Relaxed surfaces of AlCdSiAs3 (P21)

Miller indices refer to the conventional cell with roughly a = 8.1 Å, b = 6.6 Å, c = 10.5 Å, beta = 100.3°. A slab's termination, or an adsorbate's site, needn't be the most stable one. Unless it was free, the lattice is the bulk crystal's, which may come from another functional.

A (100) slab (8 Al, 24 As, 8 Cd and 8 Si atoms), relaxed in r2SCAN with the first 20 atoms held:
48
Lattice="6.6617 0 0 0 10.5352 0 0 0 29.5592" pbc="T T F"
Cd 3.302 7.159 11.633
As 0.667 7.317 11.682
Si 0.003 2.701 12.426
As 4.303 2.896 12.45
As 0.672 0.466 12.862
Cd 3.305 0.504 12.928
Al 6.654 6.371 13.871
As 4.183 6.46 14.039
As 0.852 4.075 14.14
Al 3.323 4.164 14.308
Cd 6.636 10.031 15.251
As 4.003 10.069 15.317
As 0.972 7.64 15.729
Si 3.334 7.834 15.753
As 3.998 3.218 16.497
Cd 6.633 3.376 16.546
Si 3.335 1.008 17.048
As 0.968 1.013 17.149
As 4.197 7.023 17.775
Al 0 7.179 17.946
As 3.837 8.721 7.16
As 0.979 6.031 7.594
Cd 6.368 8.3 7.664
As 3.786 1.863 8.205
Si 3.034 6.798 8.177
Cd 6.259 1.832 8.885
Si 3.357 10.221 8.977
As 0.955 10.133 9.074
As 4.239 5.518 9.639
Al 0.061 5.753 9.859
Al 3.332 3.259 10.176
As 0.871 3.518 10.417
As 4.283 9.517 11.025
Si 6.656 9.534 11.13
Al 3.338 4.796 18.273
As 0.869 4.943 18.459
As 4.291 0.391 19.095
Si 0.011 0.488 19.241
As 0.689 8.774 19.736
Cd 3.364 8.557 19.821
Si 0.061 4.14 20.52
As 4.32 4.324 20.499
Cd 2.999 2.08 20.592
As 0.485 1.863 21.14
Al 6.249 7.47 21.508
Al 3.149 6.068 21.728
As 0.831 5.506 22.306
As 4.125 8.123 22.362

A (101) slab (8 Al, 24 As, 8 Cd and 8 Si atoms), relaxed in r2SCAN:
48
Lattice="6.6617 0 0 0 14.4337 0 0 0 25.8428" pbc="T T F"
As 3.888 12.639 7.072
Cd 6.353 13.196 7.673
As 0.898 1.064 7.782
As 3.872 8.964 8.115
Al 3.075 0.149 8.278
Cd 6.375 9.09 8.724
Si 3.434 11.193 8.88
As 1.027 11.312 9.013
As 4.182 5.302 9.057
As 4.36 1.511 9.849
Al 6.457 5.239 9.842
Si 0.07 1.265 9.949
Si 3.466 7.412 9.874
As 1.064 7.281 10.049
As 0.935 3.335 10.72
Al 3.404 3.618 10.691
As 4.349 11.883 10.944
Si 0.062 11.931 11.065
As 0.723 14.134 11.649
Cd 3.373 14.237 11.666
As 4.282 7.892 12.032
Al 0.089 8.126 12.168
Cd 3.377 10.269 12.734
As 0.74 10.428 12.781
As 4.071 4.006 13.061
Cd 0.046 4.165 13.109
Al 3.42 6.307 13.675
As 0.951 6.542 13.811
Cd 0.043 0.197 14.177
As 4.054 0.3 14.194
Si 3.393 2.503 14.777
As 1.018 2.551 14.899
As 4.266 11.099 15.122
Al 0.073 10.816 15.151
As 4.395 7.153 15.794
Si 3.401 13.169 15.894
Si 0.135 7.021 15.968
Al 3.126 9.195 16.001
As 1.03 12.922 15.994
As 4.358 3.122 16.83
As 0.851 9.131 16.785
Si 0.103 3.241 16.963
Cd 3.045 5.343 17.118
Al 6.406 14.285 17.565
As 0.541 5.47 17.728
As 4.228 13.369 18.06
Cd 3.022 1.238 18.17
As 0.557 1.794 18.771

A (100) slab (8 Al, 24 As, 8 Cd and 8 Si atoms), relaxed in r2SCAN with the first 20 atoms held:
48
Lattice="6.6617 0 0 0 10.5352 0 0 0 29.7588" pbc="T T F"
As 0.672 0.466 11.617
Cd 3.305 0.504 11.682
Al 6.654 6.371 12.625
As 4.183 6.46 12.793
As 0.852 4.075 12.894
Al 3.323 4.164 13.062
Cd 6.636 10.031 14.006
As 4.003 10.069 14.071
As 0.972 7.64 14.484
Si 3.334 7.834 14.508
As 3.998 3.218 15.251
Cd 6.633 3.376 15.301
Si 3.335 1.008 15.802
As 0.968 1.013 15.903
As 4.197 7.023 16.529
Al 0 7.179 16.7
Al 3.331 4.793 17.048
As 0.867 4.95 17.22
As 4.299 0.424 17.846
Si 0.004 0.429 17.946
As 3.83 1.936 7.053
Cd 6.33 1.702 7.732
As 0.987 9.957 7.768
As 4.085 5.71 8.077
Si 3.133 0.159 8.26
Al 3.421 3.539 8.938
Al 6.184 5.602 9.118
As 0.889 3.563 9.155
As 4.283 9.406 9.759
Si 0.004 9.549 9.867
Cd 3.305 6.938 10.266
As 0.658 7.322 10.446
Si 0.005 2.71 11.179
As 4.295 2.895 11.188
Cd 3.319 8.603 18.444
As 0.675 8.747 18.481
Si 0.017 4.195 19.273
As 4.282 4.239 19.258
As 0.66 1.929 19.677
Cd 3.313 1.825 19.906
Al 3.027 5.893 20.499
Al 0.065 7.812 20.702
As 4.222 7.918 20.939
As 0.747 5.457 21.133
Cd 6.249 0.656 21.765
Si 2.988 9.645 21.931
As 3.796 1.135 22.452
As 0.899 9.088 22.605

A (001) slab (4 Al, 12 As, 4 Cd and 4 Si atoms), relaxed in r2SCAN with the first 8 atoms held:
24
Lattice="6.6617 0 0 0 8.1884 0 0 0 22.7065" pbc="T T F"
As 0.667 5.253 10.636
Si 3.334 1.164 10.842
Cd 3.302 5.177 10.782
As 0.972 1.106 11.029
Al 0 3.207 11.871
As 4.183 7.423 11.893
As 4.197 3.011 11.995
Al 6.654 7.242 11.952
As 0.339 7.045 6.942
As 0.921 3.255 7.337
Cd 2.781 7.284 7.65
Si 3.046 3.27 8.1
As 4.297 5.161 8.165
Si 0.043 5.222 8.336
Cd 0.102 0.967 8.509
As 4.068 1.234 8.589
As 0.865 3.264 14.221
Al 3.386 3.039 14.332
As 0.864 7.179 14.278
Al 3.392 7.402 14.268
Si 6.408 5.216 14.652
Cd 6.122 1.144 15.039
As 4.243 5.23 15.221
As 3.677 1.105 15.779

A (102) slab (12 Al, 36 As, 12 Cd and 12 Si atoms), relaxed in r2SCAN with the first 35 atoms held:
72
Lattice="6.6617 0 0 0 20.9707 0 0 0 26.4369" pbc="T T F"
As 4.299 17.971 11.087
Si 0.004 18.051 11.147
As 0.672 20.326 11.121
Cd 3.305 20.4 11.134
Cd 6.633 4.048 11.24
As 3.998 3.909 11.33
Al 3.331 6.298 11.268
As 0.867 6.529 11.257
Al 6.654 11.023 11.276
As 4.183 11.209 11.315
Si 3.334 13.406 11.355
As 0.972 13.263 11.489
As 4.303 7.708 13.039
Si 0.003 7.565 13.173
As 0.852 9.761 13.213
As 0.667 17.062 13.199
Al 3.323 9.948 13.252
As 4.197 14.441 13.271
Al 0 14.673 13.26
Cd 3.302 16.923 13.288
As 4.003 0.645 13.407
Cd 6.636 0.571 13.395
Si 3.335 2.919 13.381
As 0.968 3 13.441
As 4.299 4.117 15.136
Si 0.004 4.197 15.197
As 0.672 6.472 15.171
Cd 3.305 6.546 15.183
Cd 6.633 11.165 15.29
Al 3.331 13.415 15.318
As 0.867 13.646 15.307
Al 6.654 18.14 15.326
As 3.998 11.026 15.379
As 4.183 18.326 15.365
Si 3.334 20.523 15.405
As 0.836 20.564 7.026
As 4.138 4.026 7.194
As 3.834 17.603 7.158
As 0.978 6.365 7.388
Cd 6.297 18.314 7.558
Al 3.001 19.796 7.77
Al 6.457 4.319 7.912
Si 3.159 5.945 7.966
As 4.297 0.568 8.903
As 0.387 10.177 8.996
Si 0.008 0.385 9.052
As 0.868 2.6 9.185
Al 3.332 2.794 9.215
As 4.237 7.491 9.232
As 3.82 14.367 9.219
Al 0.109 7.798 9.279
Si 3.379 16.717 9.303
As 0.972 16.878 9.359
Cd 2.845 9.775 9.556
Cd 6.34 14.643 9.701
As 0.961 20.374 15.598
Al 6.328 1.147 16.738
Al 3.013 16.774 16.731
Cd 2.98 2.647 16.93
Cd 6.109 7.843 17.048
As 4.289 14.776 17.149
Si 0.032 14.765 17.199
As 0.505 3.347 17.342
As 4.151 0.378 17.437
Si 3.394 9.852 17.367
As 0.727 17.008 17.415
As 3.647 7.58 17.628
As 0.983 9.938 17.615
Si 6.411 11.592 18.548
Cd 3.017 13.18 18.827
As 4.312 10.978 19.264
As 0.492 13.673 19.273
